Relaxed structures: V2WSiGe5

A uniaxial stress strained V2WSiGe5 along [010]. Positive strain is tensile. Indices refer to the conventional cell of the ordered crystal (P1). The atoms and the rest of the lattice relaxed, so that the only stress is the imposed one.

V2WSiGe5 (P1), relaxed in r2SCAN+rVV10:
9
Lattice="-4.7569 -0.0004 -0.0001 2.3689 0.0074 -4.121 -0.0002 -6.5324 0.0005" pbc="T T T"
V -0.009 -2.164 -4.118
Ge -1.179 -4.332 -3.419
Ge -2.377 -2.201 -2.713
Ge -0.001 -0.024 -2.738
V 1.165 -4.337 -2.05
Ge -2.384 -6.517 -1.376
Si -0.02 -2.194 -1.403
Ge -1.181 -4.3 -0.707
W -0.003 -0.028 -0.018

V2WSiGe5 (P1), -1.2% uniaxial strain along [010], relaxed in r2SCAN:
9
Lattice="-4.7145 -0.0004 0.0005 2.3483 0.0074 -4.1425 -0.0002 -6.5603 0.0005" pbc="T T T"
V -0.009 -2.172 -4.141
Ge -1.168 -4.351 -3.431
Ge -0.001 -0.026 -2.753
Ge -2.357 -2.208 -2.73
V 1.156 -4.355 -2.061
Ge -2.363 -6.546 -1.381
Si -0.018 -2.202 -1.405
Ge -1.172 -4.317 -0.717
W -0.003 -0.031 -0.019

V2WSiGe5 (P1), -1.2% uniaxial strain along [010], relaxed in PBEsol:
9
Lattice="-4.6921 0.0001 0.0007 2.3373 0.0066 -4.1243 0.0004 -6.5482 -0.0004" pbc="T T T"
V -0.01 -2.167 -4.124
Ge -1.16 -4.342 -3.42
Ge -2.35 -2.206 -2.719
Ge 0 -0.025 -2.743
V 1.152 -4.35 -2.053
Ge -2.351 -6.534 -1.375
Si -0.012 -2.199 -1.397
Ge -1.168 -4.31 -0.71
W -0.003 -0.029 -0.018

V2WSiGe5 (P1), -1.2% uniaxial strain along [010], relaxed in HSE06:
9
Lattice="-4.6941 -0.0019 0.0005 2.3381 0.0099 -4.1258 -0.0023 -6.5342 0.0032" pbc="T T T"
V -0.008 -2.164 -4.123
Ge -1.165 -4.332 -3.414
Ge -2.344 -2.2 -2.717
Ge -0.001 -0.025 -2.743
V 1.149 -4.33 -2.051
Ge -2.355 -6.518 -1.373
Si -0.021 -2.197 -1.4
Ge -1.169 -4.3 -0.713
W -0.003 -0.033 -0.019

V2WSiGe5 (P1), -2.4% uniaxial strain along [010], relaxed in r2SCAN:
9
Lattice="-4.6572 -0.0003 0.001 2.3202 0.0073 -4.153 -0.0001 -6.5749 0.0003" pbc="T T T"
Ge -1.154 -4.361 -3.433
Ge -0.001 -0.028 -2.761
Ge -2.329 -2.212 -2.739
V 1.144 -4.366 -2.066
Ge -2.334 -6.561 -1.383
Si -0.015 -2.207 -1.402
Ge -1.159 -4.327 -0.725
V -2.329 -2.182 0
W -0.002 -0.033 -0.02

V2WSiGe5 (P1), -2.4% uniaxial strain along [010], relaxed in PBEsol:
9
Lattice="-4.6351 0.0001 0.0011 2.3093 0.0065 -4.1354 0.0005 -6.563 -0.0006" pbc="T T T"
Ge -1.146 -4.352 -3.423
Ge 0 -0.027 -2.751
Ge -2.322 -2.209 -2.729
V 1.14 -4.361 -2.059
Ge -2.322 -6.55 -1.378
Si -0.01 -2.203 -1.395
Ge -1.155 -4.319 -0.719
V -2.319 -2.176 -0.001
W -0.002 -0.031 -0.018

V2WSiGe5 (P1), -2.4% uniaxial strain along [010], relaxed in HSE06:
9
Lattice="-4.6371 -0.0019 0.0012 2.3103 0.0098 -4.1377 -0.0023 -6.5473 0.0031" pbc="T T T"
Ge -1.151 -4.341 -3.416
Ge -0.001 -0.027 -2.752
Ge -2.316 -2.203 -2.729
V 1.137 -4.339 -2.057
Ge -2.326 -6.532 -1.376
Si -0.018 -2.202 -1.397
Ge -1.157 -4.308 -0.722
V -2.318 -2.177 0.001
W -0.003 -0.034 -0.019

V2WSiGe5 (P1), -3.6% uniaxial strain along [010], relaxed in r2SCAN:
9
Lattice="-4.6 -0.0002 0.0014 2.2921 0.0071 -4.1648 0.0001 -6.5897 0.0001" pbc="T T T"
Ge -1.14 -4.371 -3.437
Ge -2.302 -2.215 -2.75
Ge -0.001 -0.029 -2.77
V 1.131 -4.376 -2.072
Ge -2.304 -6.576 -1.387
Si -0.013 -2.211 -1.4
Ge -1.146 -4.336 -0.733
V -2.301 -2.185 -0.002
W -0.002 -0.035 -0.02

V2WSiGe5 (P1), -3.6% uniaxial strain along [010], relaxed in PBEsol:
9
Lattice="-4.5781 0.0002 0.0014 2.2812 0.0063 -4.1475 0.0006 -6.5779 -0.0009" pbc="T T T"
Ge -1.132 -4.362 -3.427
Ge 0 -0.028 -2.76
Ge -2.294 -2.213 -2.74
V 1.127 -4.371 -2.065
Ge -2.293 -6.566 -1.381
Si -0.009 -2.208 -1.393
Ge -1.142 -4.329 -0.727
V -2.291 -2.179 -0.003
W -0.002 -0.033 -0.019

V2WSiGe5 (P1), -3.6% uniaxial strain along [010], relaxed in r2SCAN+rVV10:
9
Lattice="-4.5853 -0.0001 0.0014 2.2848 0.0069 -4.1528 0.0002 -6.5755 -0.0002" pbc="T T T"
Ge -1.136 -4.361 -3.427
Ge -0.002 -0.029 -2.761
Ge -2.295 -2.211 -2.742
V 1.128 -4.368 -2.066
Ge -2.296 -6.563 -1.384
Si -0.013 -2.207 -1.397
Ge -1.143 -4.327 -0.731
V -2.294 -2.179 -0.002
W -0.002 -0.034 -0.019

V2WSiGe5 (P1), -3.6% uniaxial strain along [010], relaxed in HSE06:
9
Lattice="-4.5801 -0.0019 0.0017 2.2824 0.0097 -4.1507 -0.0024 -6.5607 0.0029" pbc="T T T"
Ge -1.137 -4.35 -3.42
Ge -0.001 -0.029 -2.761
Ge -2.289 -2.206 -2.741
V 1.125 -4.348 -2.064
Ge -2.297 -6.545 -1.379
Si -0.016 -2.206 -1.394
Ge -1.144 -4.317 -0.731
V -2.289 -2.18 -0.001
W -0.002 -0.035 -0.019

V2WSiGe5 (P1), -3.6% uniaxial strain along [010], other dimensions held, relaxed in r2SCAN:
9
Lattice="-4.6 -0.0004 -0.0002 2.2906 0.0075 -4.1333 -0.0002 -6.5456 0.0007" pbc="T T T"
Ge -1.14 -4.34 -3.415
Ge -2.303 -2.202 -2.728
Ge -0.003 -0.028 -2.748
V 1.13 -4.348 -2.056
Ge -2.304 -6.533 -1.378
Si -0.014 -2.198 -1.395
Ge -1.147 -4.306 -0.724
V -2.301 -2.17 -0.002
W -0.002 -0.032 -0.019

V2WSiGe5 (P1), -3.6% uniaxial strain along [010], other dimensions held, relaxed in PBEsol:
9
Lattice="-4.5781 0 0.0001 2.28 0.0068 -4.1145 0.0003 -6.5336 -0.0001" pbc="T T T"
Ge -1.132 -4.331 -3.404
Ge -2.295 -2.199 -2.717
Ge -0.002 -0.027 -2.736
V 1.126 -4.343 -2.048
Ge -2.293 -6.522 -1.372
Si -0.01 -2.195 -1.387
Ge -1.143 -4.299 -0.717
V -2.291 -2.165 -0.002
W -0.002 -0.03 -0.018

V2WSiGe5 (P1), -3.6% uniaxial strain along [010], other dimensions held, relaxed in HSE06:
9
Lattice="-4.5801 -0.0018 -0.0006 2.2804 0.01 -4.1145 -0.0022 -6.5226 0.0035" pbc="T T T"
Ge -1.138 -4.323 -3.396
Ge -2.29 -2.195 -2.715
Ge -0.004 -0.027 -2.736
V 1.124 -4.325 -2.045
Ge -2.297 -6.507 -1.37
Si -0.017 -2.194 -1.388
Ge -1.144 -4.291 -0.72
V -2.29 -2.166 -0.001
W -0.002 -0.033 -0.018
